Relaxed structures: Pnma MoO3(100) on P-421m BaS3(100)

4 cells of MoO3(100) on 2 of BaS3(100), with [021] along [01-1]; the film is strained by +3.6% and −4.0% in the plane and +0.9% along its normal. The learned potential PET-MAD placed the film on the substrate, for up to three pairs of terminations. DFT then relaxed up to 6 Å on each side of the interface, with the rest of the substrate held and the rest of the film rigid, and the same atoms of each slab alone.

The strained slab of Pnma MoO3(100) alone (24 Mo and 72 O atoms), relaxed in r2SCAN+rVV10:
96
Lattice="4.1638 6.8689 0 -4.1638 6.8689 0 0 0 33.6" pbc="T T F"
O 0.437 3.394 6.782
O -1.644 6.827 6.782
O 1.479 8.544 6.783
O -0.605 11.981 6.782
Mo 0.335 3.574 8.437
Mo -1.747 7.008 8.437
Mo 1.376 8.726 8.437
Mo -0.706 12.16 8.437
O -0.558 5.051 8.62
O 2.566 6.769 8.618
O -2.638 8.486 8.621
O 0.484 10.203 8.623
O -1.04 2.386 9.024
O 2.083 4.102 9.024
O -3.122 5.819 9.024
O 0.001 7.537 9.024
O 0.499 3.272 10.825
O -1.583 6.706 10.825
O 1.539 8.424 10.825
O -0.541 11.857 10.824
O 0.014 0.611 11.207
O -2.069 4.045 11.207
O 1.053 5.762 11.207
O -1.027 9.197 11.206
Mo -0.875 2.082 11.409
Mo 2.248 3.799 11.409
Mo -2.957 5.516 11.409
Mo 0.166 7.234 11.409
O -0.976 2.257 13.069
O 2.147 3.974 13.069
O -3.058 5.691 13.069
O 0.065 7.409 13.069
O -0.458 4.833 13.656
O 2.665 6.551 13.656
O -2.54 8.268 13.656
O 0.583 9.985 13.656
Mo -0.354 4.669 15.32
Mo 2.769 6.386 15.32
Mo -2.436 8.103 15.32
Mo 0.687 9.82 15.32
O 0.551 3.211 15.53
O -1.531 6.645 15.53
O 1.592 8.362 15.53
O -0.49 11.797 15.53
O -0.021 0.715 15.897
O -2.103 4.15 15.897
O 1.02 5.867 15.897
O -1.062 9.301 15.897
O -0.522 4.955 17.692
O 2.601 6.672 17.692
O -2.604 8.389 17.692
O 0.519 10.106 17.692
O -1.089 2.456 18.065
O 2.034 4.173 18.065
O -3.171 5.89 18.065
O -0.048 7.608 18.065
Mo -0.187 0.996 18.272
Mo -2.269 4.431 18.272
Mo 0.854 6.148 18.272
Mo -1.228 9.582 18.272
O -0.087 0.835 19.937
O -2.168 4.269 19.937
O 0.954 5.986 19.937
O -1.128 9.421 19.937
O 0.434 3.411 20.532
O -1.648 6.846 20.532
O 1.475 8.563 20.532
O -0.607 11.997 20.532
Mo 0.341 3.564 22.196
Mo -1.741 6.999 22.196
Mo 1.382 8.716 22.196
Mo -0.7 12.15 22.196
O -0.546 5.032 22.414
O 2.577 6.75 22.414
O -2.628 8.467 22.414
O 0.495 10.184 22.414
O -1.034 2.373 22.786
O 2.089 4.091 22.786
O -3.116 5.808 22.786
O 0.007 7.525 22.786
O 0.51 3.267 24.652
O -1.572 6.702 24.652
O 1.551 8.419 24.652
O -0.531 11.854 24.652
O 0.02 0.606 25.049
O -2.062 4.04 25.049
O 1.061 5.757 25.049
O -1.021 9.192 25.049
Mo -0.87 2.084 25.246
Mo 2.253 3.802 25.246
Mo -2.951 5.519 25.246
Mo 0.171 7.236 25.246
O -0.969 2.26 26.9
O 2.154 3.977 26.9
O -3.051 5.694 26.9
O 0.072 7.411 26.9
